Relaxed structures from a DFT study of these cases:
- rutile TiO2 with 1 Al for Ti and 1 F for O in 8 formula units; lowest arrangement found, stress-free
- anatase TiO2 with 1 Al for Ti and 1 F for O in 8 formula units; lowest arrangement found, stress-free
- α-PbO2-type TiO2 with 1 Al for Ti and 1 F for O in 8 formula units; lowest arrangement found, stress-free
- brookite TiO2 with 1 Al for Ti and 1 F for O in 8 formula units; lowest arrangement found, stress-free

They can include metastable forms, forms that only their symmetry keeps from distorting, and reference structures, such as a clean host or a free molecule. Many lattices were held, and may come from another functional. Learned potentials proposed many of the starting structures, and made any amorphous part.

A crystal, started in the rutile structure (AlTi7O15F), loosely relaxed in PBEsol with the lattice free:
{"group": "Cm", "cell": {"a": 13.44, "b": 6.425, "c": 6.525, "beta": 118.99}, "sites": [["Al", "2a", 0.122, 0, 0.6205], ["F", "2a", 0.4978, 0, 0.1973], ["O", "2a", 0.0012, 0, 0.3064], ["O", "2a", 0.0015, 0, 0.6963], ["O", "2a", 0.2439, 0, 0.5468], ["O", "2a", 0.2444, 0, 0.935], ["O", "2a", 0.2495, 0.5, 0.4418], ["O", "2a", 0.2497, 0.5, 0.0506], ["O", "2a", 0.4978, 0, 0.8072], ["O", "4b", 0.1225, 0.3028, 0.6208], ["O", "4b", 0.1229, 0.1977, 0.1224], ["O", "4b", 0.3735, 0.3028, 0.873], ["O", "4b", 0.3736, 0.1946, 0.3715], ["Ti", "2a", 0.1361, 0.5, 0.1202], ["Ti", "2a", 0.2447, 0.5, 0.7338], ["Ti", "2a", 0.2482, 0, 0.2273], ["Ti", "2a", 0.3599, 0, 0.8397], ["Ti", "2a", 0.385, 0.5, 0.3945], ["Ti", "2a", 0.4974, 0.5, 0.009], ["Ti", "2a", 0.5, 0, 0.5235]]}

A crystal, started in the rutile structure (AlTi7O15F), loosely relaxed in PBEsol with the lattice free:
{"group": "C2", "cell": {"a": 13.389, "b": 6.53, "c": 6.424, "beta": 118.62}, "sites": [["Al", "2b", 0, 0.1359, 0.5], ["F", "2b", 0, 0.8313, 0.5], ["O", "2a", 0, 0.3214, 0], ["O", "2a", 0, 0.9302, 0], ["O", "2b", 0, 0.4302, 0.5], ["O", "4c", 0.1216, 0.1238, 0.4275], ["O", "4c", 0.1219, 0.1244, 0.8147], ["O", "4c", 0.1248, 0.6249, 0.3225], ["O", "4c", 0.1248, 0.6244, 0.9286], ["O", "4c", 0.2486, 0.9259, 0.2478], ["O", "4c", 0.2494, 0.8159, 0.7489], ["Ti", "2a", 0, 0.6373, 0], ["Ti", "4c", 0.1218, 0.1316, 0.1083], ["Ti", "4c", 0.1321, 0.5995, 0.6406], ["Ti", "4c", 0.245, 0.1091, 0.7286]]}

A crystal, started in the rutile structure (AlTi7O15F), loosely relaxed in PBEsol with the lattice free:
{"group": "Cm", "cell": {"a": 9.156, "b": 11.754, "c": 6.416, "beta": 134.47}, "sites": [["Al", "2a", 0.1411, 0.5, 0.5181], ["F", "2a", 0.3368, 0, 0.2151], ["O", "2a", 0.3269, 0.5, 0.2039], ["O", "2a", 0.4355, 0.5, 0.8143], ["O", "2a", 0.4357, 0, 0.8135], ["O", "4b", 0.1295, 0.3782, 0.3133], ["O", "4b", 0.1296, 0.3781, 0.7008], ["O", "4b", 0.13, 0.1248, 0.7053], ["O", "4b", 0.1304, 0.1252, 0.3115], ["O", "4b", 0.3213, 0.2494, 0.1985], ["O", "4b", 0.4314, 0.2487, 0.809], ["Ti", "2a", 0.1426, 0, 0.5284], ["Ti", "4b", 0.1047, 0.1322, 0.9815], ["Ti", "4b", 0.1141, 0.2552, 0.4801], ["Ti", "4b", 0.1369, 0.3782, 0.0051]]}

A crystal, started in the rutile structure (AlTi7O15F), relaxed in PBEsol with the lattice free:
{"group": "Cm", "cell": {"a": 13.424, "b": 6.426, "c": 6.535, "beta": 119.02}, "sites": [["Al", "2a", 0.373, 0.5, 0.3736], ["F", "2a", 0.4926, 0.5, 0.2978], ["O", "2a", 0.0011, 0.5, 0.8029], ["O", "2a", 0.0012, 0.5, 0.1955], ["O", "2a", 0.25, 0, 0.5559], ["O", "2a", 0.2506, 0, 0.9476], ["O", "2a", 0.2529, 0.5, 0.0588], ["O", "2a", 0.2531, 0.5, 0.4485], ["O", "2a", 0.4969, 0.5, 0.6806], ["O", "4b", 0.1234, 0.1944, 0.1235], ["O", "4b", 0.1246, 0.3026, 0.6228], ["O", "4b", 0.3748, 0.1988, 0.3731], ["O", "4b", 0.376, 0.3045, 0.875], ["Ti", "2a", 0.1347, 0.5, 0.1499], ["Ti", "2a", 0.1376, 0, 0.6515], ["Ti", "2a", 0.2499, 0.5, 0.7652], ["Ti", "2a", 0.2518, 0, 0.2632], ["Ti", "2a", 0.3862, 0, 0.8806], ["Ti", "2a", 0.4971, 0, 0.4982], ["Ti", "2a", 0.4997, 0.5, 0.9632]]}

A crystal, started in the rutile structure (AlTi7O15F), relaxed in r2SCAN+rVV10 with the lattice free:
{"group": "Cm", "cell": {"a": 13.447, "b": 6.415, "c": 6.513, "beta": 118.9}, "sites": [["Al", "2a", 0.3729, 0.5, 0.3739], ["F", "2a", 0.4921, 0.5, 0.2975], ["O", "2a", 0.0014, 0.5, 0.8035], ["O", "2a", 0.0015, 0.5, 0.1963], ["O", "2a", 0.2502, 0, 0.556], ["O", "2a", 0.2504, 0, 0.9475], ["O", "2a", 0.2536, 0.5, 0.4489], ["O", "2a", 0.2536, 0.5, 0.0596], ["O", "2a", 0.4965, 0.5, 0.6804], ["O", "4b", 0.1234, 0.1944, 0.1241], ["O", "4b", 0.1247, 0.3024, 0.6226], ["O", "4b", 0.375, 0.1995, 0.3733], ["O", "4b", 0.3761, 0.3043, 0.8756], ["Ti", "2a", 0.1348, 0.5, 0.1483], ["Ti", "2a", 0.1368, 0, 0.6509], ["Ti", "2a", 0.2496, 0.5, 0.7632], ["Ti", "2a", 0.2519, 0, 0.2631], ["Ti", "2a", 0.3859, 0, 0.8806], ["Ti", "2a", 0.4966, 0, 0.4966], ["Ti", "2a", 0.4995, 0.5, 0.9644]]}

A crystal, started in the rutile structure (AlTi7O15F), relaxed in LDA with the lattice free:
{"group": "Cm", "cell": {"a": 13.32, "b": 6.374, "c": 6.459, "beta": 118.93}, "sites": [["Al", "2a", 0.3727, 0.5, 0.3736], ["F", "2a", 0.4929, 0.5, 0.2972], ["O", "2a", 0.0014, 0.5, 0.1969], ["O", "2a", 0.002, 0.5, 0.8044], ["O", "2a", 0.2502, 0, 0.5567], ["O", "2a", 0.2511, 0, 0.9494], ["O", "2a", 0.2529, 0.5, 0.45], ["O", "2a", 0.253, 0.5, 0.0581], ["O", "2a", 0.4967, 0.5, 0.6812], ["O", "4b", 0.1235, 0.1947, 0.1245], ["O", "4b", 0.1244, 0.3019, 0.6226], ["O", "4b", 0.3748, 0.1996, 0.3737], ["O", "4b", 0.3761, 0.304, 0.8758], ["Ti", "2a", 0.1344, 0.5, 0.1436], ["Ti", "2a", 0.1367, 0, 0.6514], ["Ti", "2a", 0.2497, 0.5, 0.7584], ["Ti", "2a", 0.2521, 0, 0.2632], ["Ti", "2a", 0.3856, 0, 0.8815], ["Ti", "2a", 0.4971, 0, 0.4966], ["Ti", "2a", 0.4999, 0.5, 0.9666]]}

A crystal, started in the columbite structure (1 Al, 1 F, 15 O and 7 Ti atoms), loosely relaxed in PBEsol with the lattice free:
24
Lattice="0.0189 -0.0065 4.8856 4.5004 5.4586 0.0102 -4.5326 5.4853 -0.0248" pbc="T T T"
O -1.212 2.121 0.39
O 3.476 4.811 0.419
O -1.025 4.865 0.399
F -1.211 7.625 0.397
Ti -0.06 0.887 1.168
Al 2.267 3.62 1.227
Ti -2.285 3.721 1.225
Ti 0.154 6.244 1.327
O 1.258 2.122 1.994
O 1.089 4.83 2.05
O -3.466 4.869 2.037
O 1.244 7.589 2.049
O -1.192 3.417 2.841
O -1.006 6.149 2.841
O 3.492 6.133 2.85
O -1.239 8.88 2.778
Ti -2.34 7.291 3.504
Ti 0.055 4.492 3.724
Ti 2.277 7.302 3.673
Ti -0.066 9.98 3.655
O 1.298 3.394 4.52
O 1.048 6.14 4.497
O -3.47 6.164 4.453
O 1.224 8.875 4.495

A crystal, started in the columbite structure (1 Al, 1 F, 15 O and 7 Ti atoms), relaxed in PBEsol with the lattice free:
24
Lattice="0.0031 0.0124 4.8713 4.5615 5.5122 0.0167 -4.4778 5.4429 0.011" pbc="T T T"
O -1.228 2.079 0.399
O -1.01 4.838 0.392
F 3.416 4.8 0.439
O -1.183 7.592 0.459
Ti -2.166 3.675 1.177
Ti 0.077 1.044 1.27
Al 2.237 3.566 1.273
Ti 0.095 6.392 1.261
O -3.484 4.819 2.01
O 1.082 4.834 2.04
O 1.233 2.156 2.089
O 1.272 7.594 2.055
O -1.204 3.391 2.818
O -1.184 8.875 2.839
O -0.987 6.139 2.858
O 3.54 6.156 2.859
Ti 0.063 9.986 3.546
Ti 0.113 4.51 3.627
Ti 2.28 7.316 3.658
Ti -2.17 7.246 3.766
O 1.264 3.422 4.543
O -3.476 6.108 4.524
O 1.091 6.148 4.488
O 1.275 8.904 4.478

A crystal, started in the columbite structure (1 Al, 1 F, 15 O and 7 Ti atoms), loosely relaxed in r2SCAN+rVV10 with the lattice free:
24
Lattice="0.0032 0.0104 4.8733 4.5516 5.5063 0.0146 -4.4758 5.4434 0.0087" pbc="T T T"
O -1.225 2.083 0.397
O -1.014 4.841 0.389
F 3.403 4.794 0.442
O -1.185 7.597 0.455
Ti -2.169 3.678 1.178
Ti 0.076 1.045 1.268
Al 2.231 3.565 1.271
Ti 0.087 6.389 1.258
O -3.481 4.823 2.013
O 1.085 4.83 2.039
O 1.23 2.158 2.085
O 1.261 7.594 2.056
O -1.201 3.384 2.818
O -1.189 8.869 2.83
O -0.993 6.13 2.855
O 3.526 6.145 2.855
Ti 0.056 9.978 3.547
Ti 0.116 4.504 3.626
Ti 2.275 7.307 3.655
Ti -2.17 7.247 3.761
O 1.261 3.414 4.55
O -3.474 6.102 4.522
O 1.089 6.137 4.489
O 1.261 8.892 4.482

A crystal, started in the columbite structure (1 Al, 1 F, 15 O and 7 Ti atoms), loosely relaxed in LDA with the lattice free:
24
Lattice="0.0044 0.0101 4.8352 4.5169 5.4516 0.0153 -4.4478 5.3945 0.0073" pbc="T T T"
O -1.22 2.059 0.392
O -1.006 4.795 0.386
F 3.387 4.755 0.438
O -1.18 7.524 0.453
Ti -2.16 3.635 1.171
Ti 0.08 6.322 1.244
Ti 0.069 1.026 1.257
Al 2.217 3.529 1.264
O -3.46 4.776 1.991
O 1.073 4.787 2.021
O 1.253 7.523 2.032
O 1.219 2.131 2.076
O -1.196 3.354 2.798
O -0.985 6.074 2.834
O 3.501 6.084 2.833
O -1.187 8.784 2.818
Ti 0.054 9.891 3.524
Ti 0.11 4.469 3.601
Ti 2.255 7.244 3.623
Ti -2.161 7.182 3.73
O 1.076 6.079 4.45
O 1.255 8.809 4.443
O 1.253 3.382 4.511
O -3.459 6.042 4.481

A crystal, started in the brookite structure (1 Al, 1 F, 15 O and 7 Ti atoms), loosely relaxed in PBEsol with the lattice free:
24
Lattice="-0.0174 -0.0238 5.1067 0.0109 5.425 -0.0253 -9.1343 -0.0185 0.0311" pbc="T T T"
O -7.027 2.101 0.226
O -6.659 4.811 0.165
Ti -3.304 2.258 0.617
Ti -1.044 4.86 0.717
O -9.025 0.817 0.947
O -4.659 3.5 0.912
F -4.525 0.786 1.556
O -0.072 3.498 1.56
Al -7.962 2.084 1.87
Ti -5.898 4.727 1.919
O -2.499 2.056 2.327
O -2.105 4.798 2.318
O -7.022 0.621 2.71
O -6.738 3.28 2.727
Ti -1.146 3.2 3.169
Ti -3.359 0.465 3.321
O -4.684 4.605 3.428
O -9.031 1.875 3.459
O -4.475 1.871 4.133
O -0.084 4.608 4.122
Ti -7.968 0.516 4.407
Ti -5.81 3.143 4.454
O -2.489 0.553 4.921
O -2.115 3.297 4.86

A crystal, started in the brookite structure (1 Al, 1 F, 15 O and 7 Ti atoms), loosely relaxed in PBEsol with the lattice free:
24
Lattice="-0.0109 -0.0021 5.1156 0.0034 5.4206 -0.0022 -9.1316 -0.0058 0.0195" pbc="T T T"
O -7.066 2.13 0.197
O -6.704 4.844 0.22
Ti -3.3 2.285 0.662
Al -1.201 4.881 0.685
O -9.105 0.829 0.965
O -4.684 3.539 0.961
F -4.554 0.838 1.606
O -0.149 3.576 1.611
Ti -8.107 2.112 1.804
Ti -5.896 4.757 1.949
O -2.145 4.876 2.324
O -2.54 2.127 2.385
O -7.069 0.629 2.762
O -6.723 3.328 2.775
Ti -1.164 3.323 3.222
Ti -3.305 0.51 3.332
O -9.103 1.94 3.514
O -4.7 4.657 3.492
O -4.481 1.924 4.193
O -0.155 4.656 4.202
Ti -7.993 0.533 4.429
Ti -5.741 3.231 4.463
O -2.47 0.629 4.962
O -2.154 3.413 4.954

A crystal, started in the brookite structure (1 Al, 1 F, 15 O and 7 Ti atoms), loosely relaxed in PBEsol with the lattice free:
24
Lattice="-0.0061 -0.0249 5.1196 0.0096 5.4228 -0.0265 -9.1441 -0.0161 0.0109" pbc="T T T"
F -6.983 2.109 0.207
O -6.653 4.81 0.174
Ti -3.426 2.103 0.694
Ti -1.254 4.932 0.699
O -9.013 0.798 0.934
O -4.642 3.48 0.938
O -0.104 3.503 1.611
O -4.456 0.767 1.652
Ti -5.752 4.895 1.833
Ti -8.051 2.177 2.008
O -2.448 2.034 2.396
O -2.123 4.807 2.366
O -6.654 3.288 2.748
O -7.035 0.557 2.77
Al -3.374 0.57 3.235
Ti -1.303 3.243 3.236
O -9.034 1.891 3.543
O -4.584 4.596 3.493
O -4.453 1.843 4.167
O -0.089 4.574 4.152
Ti -5.556 3.334 4.313
Ti -8.021 0.393 4.431
O -2.462 0.55 4.895
O -2.101 3.279 4.937

A crystal, started in the brookite structure (1 Al, 1 F, 15 O and 7 Ti atoms), loosely relaxed in PBEsol with the lattice free:
24
Lattice="0.0002 0.0134 5.109 0.0169 5.4259 0.0143 -9.1305 -0.0284 -0.0004" pbc="T T T"
O -7.048 2.098 0.235
O -6.709 4.881 0.253
Ti -1.266 4.798 0.666
Ti -3.416 2.2 0.801
F -9.033 0.838 0.949
O -4.67 3.579 1.009
O -4.491 0.876 1.658
O -0.062 3.571 1.668
Ti -7.816 2.272 1.947
Ti -5.805 5.006 1.891
O -2.457 2.194 2.418
O -2.084 4.912 2.399
O -7.049 0.655 2.808
O -6.661 3.397 2.798
Ti -3.379 0.572 3.303
Ti -1.058 3.311 3.292
O -9.01 1.914 3.55
O -4.648 4.69 3.559
O -4.482 1.982 4.215
O -0.09 4.705 4.253
Al -7.94 0.611 4.447
Ti -5.71 3.327 4.514
O -2.455 0.686 4.98
O -2.116 3.383 4.964

A crystal, started in the brookite structure (1 Al, 1 F, 15 O and 7 Ti atoms), relaxed in PBEsol with the lattice free:
24
Lattice="-0.0009 -0.0241 5.0982 -0.014 5.422 -0.0256 -9.1331 0.0235 0.0017" pbc="T T T"
O -7.02 2.143 0.171
O -6.656 4.825 0.2
Ti -3.285 2.247 0.726
Ti -1.162 4.849 0.687
O -8.995 0.788 0.947
O -4.627 3.546 0.954
O -4.438 0.828 1.632
O -0.098 3.454 1.667
Ti -7.895 2.225 1.773
Ti -5.686 4.935 1.894
O -2.393 2.102 2.388
O -2.088 4.778 2.377
O -6.658 3.317 2.749
O -7.053 0.644 2.763
Al -1.197 3.316 3.209
Ti -3.282 0.56 3.253
O -4.641 4.637 3.499
F -9.121 1.916 3.554
O -0.072 4.536 4.145
O -4.431 1.899 4.177
Ti -5.654 3.225 4.381
Ti -7.888 0.396 4.457
O -2.424 0.575 4.949
O -2.071 3.283 4.869

A crystal, started in the brookite structure (1 Al, 1 F, 15 O and 7 Ti atoms), loosely relaxed in r2SCAN+rVV10 with the lattice free:
24
Lattice="-0.0008 -0.0242 5.0978 -0.0135 5.4193 -0.0257 -9.1253 0.0227 0.0015" pbc="T T T"
O -7.014 2.138 0.171
O -6.654 4.819 0.199
Ti -3.278 2.244 0.728
Ti -1.162 4.841 0.688
O -8.992 0.79 0.947
O -4.617 3.549 0.951
O -4.436 0.835 1.636
O -0.099 3.455 1.671
Ti -7.891 2.224 1.774
Ti -5.681 4.933 1.89
O -2.379 2.099 2.389
O -2.088 4.766 2.379
O -6.658 3.324 2.748
O -7.044 0.65 2.764
Al -1.195 3.312 3.21
Ti -3.275 0.557 3.254
O -4.633 4.629 3.495
F -9.121 1.918 3.558
O -0.071 4.53 4.139
O -4.429 1.893 4.178
Ti -5.649 3.22 4.379
Ti -7.885 0.395 4.453
O -2.069 3.284 4.863
O -2.418 0.578 4.95

A crystal, started in the brookite structure (1 Al, 1 F, 15 O and 7 Ti atoms), loosely relaxed in LDA with the lattice free:
24
Lattice="-0.0018 -0.024 5.0577 -0.0138 5.3738 -0.0255 -9.0595 0.0232 0.0032" pbc="T T T"
O -6.964 2.126 0.162
O -6.602 4.784 0.197
Ti -3.261 2.219 0.726
Ti -1.157 4.798 0.685
O -8.923 0.785 0.942
O -4.59 3.515 0.953
O -4.4 0.824 1.618
O -0.098 3.426 1.653
Ti -7.833 2.199 1.759
Ti -5.645 4.885 1.877
O -2.366 2.082 2.374
O -2.075 4.732 2.36
O -6.995 0.64 2.736
O -6.605 3.29 2.725
Ti -3.258 0.559 3.231
Al -1.187 3.285 3.187
F -9.041 1.897 3.527
O -4.604 4.597 3.477
O -4.394 1.882 4.144
O -0.071 4.494 4.106
Ti -5.612 3.203 4.348
Ti -7.831 0.401 4.418
O -2.053 3.251 4.833
O -2.405 0.57 4.916
